Relaxed structures: P-3m1 MgBr2(0001) on Pa-3 MgSe2(100)

10 cells of MgBr2(0001) on 3 of MgSe2(100), with [1-100] along [010]; the film is strained by +1.1% and −2.7% in the plane and +1.0% along its normal. The learned potential PET-MAD placed the film on the substrate, for up to three pairs of terminations. DFT then relaxed up to 6 Å on each side of the interface, with the rest of the substrate held and the rest of the film rigid, and the same atoms of each slab alone.

The interface (60 Br, 66 Mg and 72 Se atoms), relaxed in r2SCAN+rVV10:
198
Lattice="6.4411 0 0 0 19.3233 0 0 0 50.4" pbc="T T F"
Se 5.731 0.814 6.946
Se 3.928 4.031 6.942
Se 5.731 7.255 6.946
Se 3.928 10.472 6.942
Se 5.731 13.696 6.946
Se 3.928 16.913 6.942
Mg 3.337 0.027 7.872
Mg 6.322 3.251 7.873
Mg 3.337 6.468 7.872
Mg 6.322 9.692 7.873
Mg 3.337 12.909 7.872
Mg 6.322 16.133 7.873
Se 2.534 2.607 8.263
Se 0.686 5.831 8.266
Se 2.534 9.049 8.263
Se 0.686 12.272 8.266
Se 2.534 15.489 8.263
Se 0.686 18.713 8.266
Se 5.732 2.509 10.297
Se 3.929 5.727 10.298
Se 5.732 8.95 10.297
Se 3.929 12.168 10.298
Se 5.732 15.391 10.297
Se 3.929 18.609 10.298
Mg 3.185 3.2 10.889
Mg 0.034 6.424 10.892
Mg 3.185 9.642 10.889
Mg 0.034 12.865 10.892
Mg 3.185 16.083 10.889
Mg 0.034 19.306 10.892
Se 2.534 0.686 11.617
Se 0.686 3.907 11.617
Se 2.534 7.127 11.617
Se 0.686 10.348 11.617
Se 2.534 13.568 11.617
Se 0.686 16.789 11.617
Se 5.755 0.686 13.465
Se 3.907 3.907 13.465
Se 5.755 7.127 13.465
Se 3.907 10.348 13.465
Se 5.755 13.568 13.465
Se 3.907 16.789 13.465
Mg 3.22 0 14.152
Mg 0 3.22 14.152
Mg 3.22 6.441 14.152
Mg 0 9.662 14.152
Mg 3.22 12.882 14.152
Mg 0 16.103 14.152
Se 2.534 2.534 14.838
Se 0.686 5.755 14.838
Se 2.534 8.976 14.838
Se 0.686 12.196 14.838
Se 2.534 15.417 14.838
Se 0.686 18.637 14.838
Se 5.755 2.534 16.686
Se 3.907 5.755 16.686
Se 5.755 8.976 16.686
Se 3.907 12.196 16.686
Se 5.755 15.417 16.686
Se 3.907 18.637 16.686
Mg 0 0 17.372
Mg 3.22 3.22 17.372
Mg 0 6.441 17.372
Mg 3.22 9.662 17.372
Mg 0 12.882 17.372
Mg 3.22 16.103 17.372
Se 2.534 0.686 18.058
Se 0.686 3.907 18.058
Se 2.534 7.127 18.058
Se 0.686 10.348 18.058
Se 2.534 13.568 18.058
Se 0.686 16.789 18.058
Se 5.752 0.709 19.885
Se 3.908 3.924 19.901
Se 5.75 7.139 19.903
Se 3.91 10.355 19.892
Se 5.749 13.58 19.877
Se 3.908 16.808 19.874
Mg 3.253 0 20.613
Mg 6.409 3.219 20.632
Mg 3.252 6.435 20.641
Mg 6.405 9.654 20.633
Mg 3.255 12.874 20.616
Mg 6.404 16.099 20.605
Se 2.517 2.535 21.236
Se 0.699 5.755 21.245
Se 2.517 8.973 21.231
Se 0.703 12.194 21.208
Se 2.513 15.416 21.198
Se 0.703 18.639 21.212
Se 3.916 12.283 23.227
Se 5.733 15.497 23.198
Se 3.921 18.712 23.211
Se 5.749 2.611 23.257
Se 3.904 5.84 23.285
Se 5.75 9.068 23.271
Mg 0.134 0.049 23.649
Mg 0.126 12.956 23.63
Mg 3.084 16.171 23.62
Mg 3.088 3.26 23.684
Mg 0.126 6.49 23.691
Mg 3.091 9.726 23.665
Se 2.534 13.732 24.528
Se 0.665 16.909 24.541
Se 2.552 0.782 24.578
Se 0.682 4.021 24.611
Se 2.523 7.28 24.604
Se 0.694 10.525 24.566
Br 4.854 3.235 27.823
Br 1.671 5.173 27.85
Br 4.894 7.098 27.805
Br 4.856 10.967 27.831
Br 4.881 14.831 27.828
Br 4.876 18.704 27.825
Br 1.631 1.325 27.885
Br 1.669 9.023 27.855
Br 1.637 12.886 27.892
Br 1.694 16.772 27.888
Mg 5.941 5.171 29.331
Mg 2.729 7.101 29.343
Mg 5.941 9.028 29.335
Mg 5.943 16.768 29.343
Mg 5.926 1.313 29.365
Mg 2.715 3.248 29.37
Mg 2.718 10.956 29.375
Mg 5.932 12.895 29.37
Mg 2.731 14.829 29.377
Mg 2.728 18.706 29.375
Br 3.783 1.312 30.881
Br 0.549 3.253 30.873
Br 3.794 5.178 30.861
Br 0.564 7.098 30.855
Br 3.796 9.022 30.864
Br 0.552 10.948 30.874
Br 3.787 12.895 30.883
Br 0.561 14.837 30.874
Br 3.805 16.768 30.879
Br 0.558 18.7 30.873
Br 1.614 1.305 34.178
Br 4.835 3.237 34.178
Br 1.614 5.17 34.178
Br 4.835 7.102 34.178
Br 1.614 9.034 34.178
Br 4.835 10.967 34.178
Br 1.614 12.899 34.178
Br 4.835 14.831 34.178
Br 1.614 16.764 34.178
Br 4.835 18.696 34.178
Mg 5.902 1.306 35.689
Mg 2.682 3.238 35.689
Mg 5.902 5.171 35.689
Mg 2.682 7.103 35.689
Mg 5.902 9.035 35.689
Mg 2.682 10.968 35.689
Mg 5.902 12.9 35.689
Mg 2.682 14.832 35.689
Mg 5.902 16.765 35.689
Mg 2.682 18.697 35.689
Br 3.748 1.305 37.199
Br 0.528 3.237 37.199
Br 3.748 5.17 37.199
Br 0.528 7.102 37.199
Br 3.748 9.034 37.199
Br 0.528 10.967 37.199
Br 3.748 12.899 37.199
Br 0.528 14.831 37.199
Br 3.748 16.764 37.199
Br 0.528 18.696 37.199
Br 1.574 1.3 40.504
Br 4.795 3.232 40.504
Br 1.574 5.165 40.504
Br 4.795 7.097 40.504
Br 1.574 9.029 40.504
Br 4.795 10.962 40.504
Br 1.574 12.894 40.504
Br 4.795 14.826 40.504
Br 1.574 16.759 40.504
Br 4.795 18.691 40.504
Mg 5.858 1.301 42.013
Mg 2.637 3.233 42.013
Mg 5.858 5.165 42.013
Mg 2.637 7.098 42.013
Mg 5.858 9.03 42.013
Mg 2.637 10.963 42.013
Mg 5.858 12.895 42.013
Mg 2.637 14.827 42.013
Mg 5.858 16.759 42.013
Mg 2.637 18.692 42.013
Br 3.703 1.301 43.53
Br 0.482 3.233 43.53
Br 3.703 5.165 43.53
Br 0.482 7.098 43.53
Br 3.703 9.03 43.53
Br 0.482 10.962 43.53
Br 3.703 12.895 43.53
Br 0.482 14.827 43.53
Br 3.703 16.759 43.53
Br 0.482 18.692 43.53

The strained slab of P-3m1 MgBr2(0001) alone (60 Br and 30 Mg atoms), relaxed in r2SCAN+rVV10:
90
Lattice="6.4411 0 0 0 19.3233 0 0 0 28.8" pbc="T T F"
Br 1.667 1.303 6.583
Br 4.888 3.236 6.584
Br 1.67 5.168 6.583
Br 4.89 7.1 6.583
Br 1.67 9.033 6.582
Br 4.89 10.965 6.584
Br 1.669 12.897 6.582
Br 4.891 14.83 6.582
Br 1.671 16.761 6.582
Br 4.889 18.693 6.585
Mg 5.95 1.306 8.1
Mg 2.729 3.238 8.099
Mg 5.952 5.171 8.099
Mg 2.731 7.104 8.099
Mg 5.953 9.036 8.098
Mg 2.731 10.969 8.099
Mg 5.953 12.901 8.099
Mg 2.732 14.832 8.098
Mg 5.954 16.764 8.099
Mg 2.73 18.697 8.099
Br 3.794 1.303 9.608
Br 0.572 3.236 9.609
Br 3.795 5.167 9.606
Br 0.575 7.101 9.608
Br 3.796 9.034 9.606
Br 0.574 10.966 9.608
Br 3.797 12.897 9.608
Br 0.576 14.829 9.609
Br 3.797 16.762 9.605
Br 0.573 18.695 9.609
Br 1.52 1.304 12.866
Br 4.741 3.236 12.866
Br 1.52 5.168 12.866
Br 4.741 7.101 12.866
Br 1.52 9.033 12.866
Br 4.741 10.965 12.866
Br 1.52 12.898 12.866
Br 4.741 14.83 12.866
Br 1.52 16.762 12.866
Br 4.741 18.695 12.866
Mg 5.808 1.304 14.376
Mg 2.588 3.237 14.376
Mg 5.808 5.169 14.376
Mg 2.588 7.101 14.376
Mg 5.808 9.034 14.376
Mg 2.588 10.966 14.376
Mg 5.808 12.898 14.376
Mg 2.588 14.831 14.376
Mg 5.808 16.763 14.376
Mg 2.588 18.695 14.376
Br 3.655 1.303 15.887
Br 0.434 3.236 15.887
Br 3.655 5.168 15.887
Br 0.434 7.1 15.887
Br 3.655 9.033 15.887
Br 0.434 10.965 15.887
Br 3.655 12.897 15.887
Br 0.434 14.83 15.887
Br 3.655 16.762 15.887
Br 0.434 18.694 15.887
Br 1.481 1.298 19.191
Br 4.701 3.231 19.191
Br 1.481 5.163 19.191
Br 4.701 7.095 19.191
Br 1.481 9.028 19.191
Br 4.701 10.96 19.191
Br 1.481 12.892 19.191
Br 4.701 14.825 19.191
Br 1.481 16.757 19.191
Br 4.701 18.689 19.191
Mg 5.764 1.299 20.701
Mg 2.543 3.232 20.701
Mg 5.764 5.164 20.701
Mg 2.543 7.096 20.701
Mg 5.764 9.029 20.701
Mg 2.543 10.961 20.701
Mg 5.764 12.893 20.701
Mg 2.543 14.825 20.701
Mg 5.764 16.758 20.701
Mg 2.543 18.69 20.701
Br 3.609 1.299 22.218
Br 0.389 3.231 22.218
Br 3.609 5.164 22.218
Br 0.389 7.096 22.218
Br 3.609 9.028 22.218
Br 0.389 10.961 22.218
Br 3.609 12.893 22.218
Br 0.389 14.825 22.218
Br 3.609 16.758 22.218
Br 0.389 18.69 22.218
